Relaxed structures from a DFT study of CH2N adsorbed on Si-terminated PtSi(011) (axes b < a < c)

They can include metastable forms and reference structures, such as a clean host or a free molecule. Learned potentials proposed many of the starting structures, and made any amorphous part.

A slab (CH2NPt48Si48), relaxed in rev-vdW-DF2 with the first 48 atoms held:
100
Lattice="13.2958 0 0 -5.9615 11.8844 0 0 0 25" pbc="T T F"
Si 6.135 1.099 6
Si 12.101 1.52 6
Si 1.321 4.07 6
Si 7.286 4.491 6
Si -3.494 7.041 6
Si 2.472 7.462 6
Si 4.988 10.012 6
Si -2.342 10.433 6
Pt 3.877 0.831 6.859
Pt 8.06 2.352 6.859
Pt -0.938 3.802 6.859
Pt 3.245 5.323 6.859
Pt 7.544 6.773 6.859
Pt -1.569 8.294 6.859
Pt 2.729 9.744 6.859
Pt 6.912 11.265 6.859
Pt 10.164 0.376 7.21
Pt 1.167 1.826 7.21
Pt 5.35 3.347 7.21
Pt 9.648 4.797 7.21
Pt 0.535 6.318 7.21
Pt 4.834 7.768 7.21
Pt -4.279 9.289 7.21
Pt 0.019 10.739 7.21
Si 7.906 0.108 8.069
Si 10.422 2.658 8.069
Si 3.091 3.079 8.069
Si 5.607 5.629 8.069
Si -1.723 6.051 8.069
Si 0.793 8.601 8.069
Si 6.758 9.022 8.069
Si -4.021 11.572 8.069
Si 4.608 0.151 9.099
Si 7.124 2.701 9.099
Si -0.206 3.122 9.099
Si 2.31 5.672 9.099
Si 8.275 6.093 9.099
Si -2.505 8.643 9.099
Si 3.461 9.065 9.099
Si 5.977 11.615 9.099
Pt 0.567 0.984 9.958
Pt 4.866 2.433 9.958
Pt 9.049 3.955 9.958
Pt 0.051 5.405 9.958
Pt 4.234 6.926 9.958
Pt 8.533 8.376 9.958
Pt -0.58 9.897 9.958
Pt 3.719 11.347 9.958
Pt 6.955 0.471 10.268
Pt 11.176 1.968 10.265
Pt 2.139 3.444 10.265
Pt 6.36 4.937 10.262
Pt -2.673 6.413 10.264
Pt 1.549 7.911 10.265
Pt 5.797 9.391 10.272
Pt -3.267 10.883 10.261
Si 2.847 1.301 11.121
Si 8.947 1.635 11.12
Si -1.968 4.27 11.12
Si 4.128 4.612 11.123
Si 6.507 7.242 11.092
Si -0.682 7.58 11.125
Si 1.702 10.211 11.121
Si 7.79 10.567 11.113
Si -0.424 1.228 12.287
Si 5.542 1.634 12.288
Si 8.059 4.181 12.281
Si 0.723 4.617 12.291
Si 3.246 7.157 12.294
Si 9.219 7.574 12.285
Si -1.574 10.134 12.287
Si 4.408 10.542 12.287
Pt 10.548 0.968 13.043
Pt 5.732 3.942 13.033
Pt 0.916 6.927 13.045
Pt -3.908 9.887 13.027
Pt 0.412 11.331 13.047
Pt 1.554 2.432 13.051
Pt 10.027 5.395 13.055
Pt 5.226 8.351 13.095
Pt 3.585 0.419 13.196
Pt 7.846 1.89 13.201
Pt -1.236 3.396 13.197
Pt 3.028 4.864 13.208
Pt 7.242 6.365 13.165
Pt -1.787 7.841 13.215
Pt 2.455 9.337 13.198
Pt 6.705 10.826 13.219
Si 1.304 0.175 14.144
Si 4.97 6.096 14.15
Si 7.474 8.666 14.112
Si 3.825 2.713 14.171
Si 9.784 3.129 14.164
Si -0.992 5.684 14.171
Si 0.166 9.084 14.156
Si 2.686 11.625 14.17
N 7.707 8.44 15.815
H -3.523 8.136 16.03
C 8.766 8.236 16.483
H 8.709 8.146 17.58

A slab (CH2NPt48Si48), relaxed in rev-vdW-DF2 with the first 48 atoms held:
100
Lattice="13.2958 0 0 -5.9615 11.8844 0 0 0 25" pbc="T T F"
Si 6.135 1.099 6
Si 12.101 1.52 6
Si 1.321 4.07 6
Si 7.286 4.491 6
Si -3.494 7.041 6
Si 2.472 7.462 6
Si 4.988 10.012 6
Si -2.342 10.433 6
Pt 3.877 0.831 6.859
Pt 8.06 2.352 6.859
Pt -0.938 3.802 6.859
Pt 3.245 5.323 6.859
Pt 7.544 6.773 6.859
Pt -1.569 8.294 6.859
Pt 2.729 9.744 6.859
Pt 6.912 11.265 6.859
Pt 10.164 0.376 7.21
Pt 1.167 1.826 7.21
Pt 5.35 3.347 7.21
Pt 9.648 4.797 7.21
Pt 0.535 6.318 7.21
Pt 4.834 7.768 7.21
Pt -4.279 9.289 7.21
Pt 0.019 10.739 7.21
Si 7.906 0.108 8.069
Si 10.422 2.658 8.069
Si 3.091 3.079 8.069
Si 5.607 5.629 8.069
Si -1.723 6.051 8.069
Si 0.793 8.601 8.069
Si 6.758 9.022 8.069
Si -4.021 11.572 8.069
Si 4.608 0.151 9.099
Si 7.124 2.701 9.099
Si -0.206 3.122 9.099
Si 2.31 5.672 9.099
Si 8.275 6.093 9.099
Si -2.505 8.643 9.099
Si 3.461 9.065 9.099
Si 5.977 11.615 9.099
Pt 0.567 0.984 9.958
Pt 4.866 2.433 9.958
Pt 9.049 3.955 9.958
Pt 0.051 5.405 9.958
Pt 4.234 6.926 9.958
Pt 8.533 8.376 9.958
Pt -0.58 9.897 9.958
Pt 3.719 11.347 9.958
Pt 6.95 0.473 10.265
Pt 11.172 1.972 10.264
Pt 2.138 3.445 10.261
Pt 6.36 4.942 10.265
Pt -2.678 6.417 10.265
Pt 1.543 7.914 10.268
Pt 5.802 9.384 10.261
Pt -3.26 10.878 10.272
Si 2.859 1.303 11.112
Si 8.94 1.641 11.12
Si -1.973 4.275 11.126
Si 4.128 4.614 11.121
Si 6.512 7.243 11.123
Si -0.691 7.586 11.121
Si 1.691 10.217 11.12
Si 7.796 10.548 11.092
Si -0.457 1.239 12.283
Si 5.529 1.658 12.287
Si 8.044 4.203 12.291
Si 0.708 4.624 12.287
Si 3.217 7.173 12.288
Si 9.183 7.596 12.294
Si -1.608 10.153 12.287
Si 4.365 10.565 12.282
Pt 1.536 2.427 13.027
Pt 10.022 5.411 13.045
Pt 0.889 6.935 13.047
Pt 5.194 8.378 13.033
Pt 0.377 11.349 13.043
Pt 10.529 0.984 13.056
Pt 5.718 3.966 13.051
Pt -3.933 9.901 13.096
Pt 3.577 0.449 13.219
Pt 7.83 1.904 13.197
Pt -1.245 3.405 13.215
Pt 3.008 4.878 13.196
Pt 7.231 6.373 13.208
Pt -1.81 7.867 13.198
Pt 2.413 9.347 13.202
Pt 6.684 10.814 13.165
Si 1.302 0.17 14.11
Si 3.813 2.73 14.143
Si 7.462 8.662 14.149
Si 9.766 3.148 14.171
Si -1.009 5.708 14.157
Si 4.951 6.122 14.171
Si 0.132 9.1 14.17
Si 2.651 11.634 14.164
N 0.997 0.286 15.812
H -0.236 1.972 16.006
C 0.324 1.135 16.471
H 0.275 1.059 17.569

A slab (CH2NPt48Si48), relaxed in rev-vdW-DF2 with the first 48 atoms held:
100
Lattice="13.2958 0 0 -5.9615 11.8844 0 0 0 25" pbc="T T F"
Si 6.135 1.099 6
Si 12.101 1.52 6
Si 1.321 4.07 6
Si 7.286 4.491 6
Si -3.494 7.041 6
Si 2.472 7.462 6
Si 4.988 10.012 6
Si -2.342 10.433 6
Pt 3.877 0.831 6.859
Pt 8.06 2.352 6.859
Pt -0.938 3.802 6.859
Pt 3.245 5.323 6.859
Pt 7.544 6.773 6.859
Pt -1.569 8.294 6.859
Pt 2.729 9.744 6.859
Pt 6.912 11.265 6.859
Pt 10.164 0.376 7.21
Pt 1.167 1.826 7.21
Pt 5.35 3.347 7.21
Pt 9.648 4.797 7.21
Pt 0.535 6.318 7.21
Pt 4.834 7.768 7.21
Pt -4.279 9.289 7.21
Pt 0.019 10.739 7.21
Si 7.906 0.108 8.069
Si 10.422 2.658 8.069
Si 3.091 3.079 8.069
Si 5.607 5.629 8.069
Si -1.723 6.051 8.069
Si 0.793 8.601 8.069
Si 6.758 9.022 8.069
Si -4.021 11.572 8.069
Si 4.608 0.151 9.099
Si 7.124 2.701 9.099
Si -0.206 3.122 9.099
Si 2.31 5.672 9.099
Si 8.275 6.093 9.099
Si -2.505 8.643 9.099
Si 3.461 9.065 9.099
Si 5.977 11.615 9.099
Pt 0.567 0.984 9.958
Pt 4.866 2.433 9.958
Pt 9.049 3.955 9.958
Pt 0.051 5.405 9.958
Pt 4.234 6.926 9.958
Pt 8.533 8.376 9.958
Pt -0.58 9.897 9.958
Pt 3.719 11.347 9.958
Pt 6.953 0.473 10.265
Pt 11.174 1.966 10.261
Pt 2.141 3.442 10.264
Pt 6.363 4.94 10.265
Pt -2.685 6.42 10.272
Pt 1.547 7.912 10.261
Pt 5.808 9.384 10.268
Pt -3.267 10.881 10.265
Si 2.847 1.299 11.119
Si 8.942 1.64 11.122
Si -1.975 4.271 11.091
Si 4.132 4.609 11.126
Si 6.517 7.24 11.121
Si -0.691 7.596 11.113
Si 1.7 10.215 11.121
Si 7.8 10.548 11.12
Si -0.422 1.209 12.281
Si 5.538 1.646 12.291
Si 8.061 4.186 12.294
Si 0.738 4.603 12.283
Si 3.241 7.162 12.287
Si 9.223 7.571 12.287
Si -1.571 10.141 12.287
Si 4.395 10.547 12.288
Pt 10.547 0.97 13.033
Pt 5.73 3.955 13.045
Pt 0.906 6.916 13.028
Pt 5.226 8.36 13.047
Pt -3.895 9.881 13.044
Pt 1.546 2.424 13.055
Pt 10.04 5.38 13.096
Pt 0.407 11.345 13.051
Pt 3.579 0.424 13.197
Pt 7.842 1.893 13.208
Pt -1.239 3.393 13.163
Pt 3.028 4.87 13.215
Pt 7.269 6.365 13.198
Pt -1.776 7.855 13.22
Pt 2.438 9.332 13.196
Pt 6.699 10.803 13.202
Si 9.784 3.124 14.148
Si -1.005 5.695 14.11
Si 0.157 9.089 14.144
Si 1.302 0.158 14.164
Si 3.823 2.712 14.172
Si 4.981 6.113 14.157
Si 7.501 8.653 14.171
Si 2.678 11.626 14.171
N -0.764 5.465 15.811
H 1.278 5.021 16.006
C 0.285 5.192 16.469
H 0.235 5.11 17.567

A slab (CH2NPt48Si48), relaxed in rev-vdW-DF2 with the first 48 atoms held:
100
Lattice="13.2958 0 0 -5.9615 11.8844 0 0 0 25" pbc="T T F"
Si 6.135 1.099 6
Si 12.101 1.52 6
Si 1.321 4.07 6
Si 7.286 4.491 6
Si -3.494 7.041 6
Si 2.472 7.462 6
Si 4.988 10.012 6
Si -2.342 10.433 6
Pt 3.877 0.831 6.859
Pt 8.06 2.352 6.859
Pt -0.938 3.802 6.859
Pt 3.245 5.323 6.859
Pt 7.544 6.773 6.859
Pt -1.569 8.294 6.859
Pt 2.729 9.744 6.859
Pt 6.912 11.265 6.859
Pt 10.164 0.376 7.21
Pt 1.167 1.826 7.21
Pt 5.35 3.347 7.21
Pt 9.648 4.797 7.21
Pt 0.535 6.318 7.21
Pt 4.834 7.768 7.21
Pt -4.279 9.289 7.21
Pt 0.019 10.739 7.21
Si 7.906 0.108 8.069
Si 10.422 2.658 8.069
Si 3.091 3.079 8.069
Si 5.607 5.629 8.069
Si -1.723 6.051 8.069
Si 0.793 8.601 8.069
Si 6.758 9.022 8.069
Si -4.021 11.572 8.069
Si 4.608 0.151 9.099
Si 7.124 2.701 9.099
Si -0.206 3.122 9.099
Si 2.31 5.672 9.099
Si 8.275 6.093 9.099
Si -2.505 8.643 9.099
Si 3.461 9.065 9.099
Si 5.977 11.615 9.099
Pt 0.567 0.984 9.958
Pt 4.866 2.433 9.958
Pt 9.049 3.955 9.958
Pt 0.051 5.405 9.958
Pt 4.234 6.926 9.958
Pt 8.533 8.376 9.958
Pt -0.58 9.897 9.958
Pt 3.719 11.347 9.958
Pt 6.944 0.478 10.272
Pt 11.176 1.97 10.261
Pt 2.141 3.442 10.268
Pt 6.361 4.939 10.265
Pt -2.675 6.415 10.265
Pt 1.546 7.908 10.262
Pt 5.809 9.384 10.264
Pt -3.265 10.882 10.264
Si 2.849 1.298 11.121
Si 8.938 1.654 11.113
Si -1.967 4.272 11.121
Si 4.133 4.606 11.12
Si 6.513 7.241 11.12
Si -0.686 7.583 11.122
Si 1.692 10.213 11.092
Si 7.799 10.551 11.126
Si -0.427 1.22 12.287
Si 5.554 1.629 12.288
Si 8.057 4.199 12.287
Si 0.728 4.605 12.288
Si 3.245 7.152 12.281
Si 9.204 7.588 12.291
Si -1.569 10.128 12.294
Si 4.405 10.545 12.284
Pt 10.535 0.974 13.027
Pt 1.559 2.418 13.047
Pt 5.734 3.939 13.043
Pt 0.918 6.912 13.033
Pt -3.899 9.898 13.045
Pt 10.035 5.403 13.051
Pt 5.213 8.366 13.055
Pt 0.411 11.322 13.095
Pt 3.602 0.423 13.198
Pt 7.852 1.913 13.219
Pt -1.23 3.39 13.196
Pt 3.031 4.861 13.201
Pt 7.246 6.367 13.197
Pt -1.787 7.835 13.207
Pt 2.428 9.336 13.165
Pt 6.695 10.812 13.215
Si 9.785 3.147 14.143
Si 0.155 9.067 14.149
Si 2.66 11.638 14.113
Si 1.313 0.171 14.156
Si 3.833 2.711 14.17
Si -0.989 5.684 14.171
Si 4.969 6.1 14.164
Si 7.489 8.655 14.172
N 2.893 11.415 15.815
H 4.955 11.089 16.038
C 3.947 11.202 16.487
H 3.887 11.117 17.584
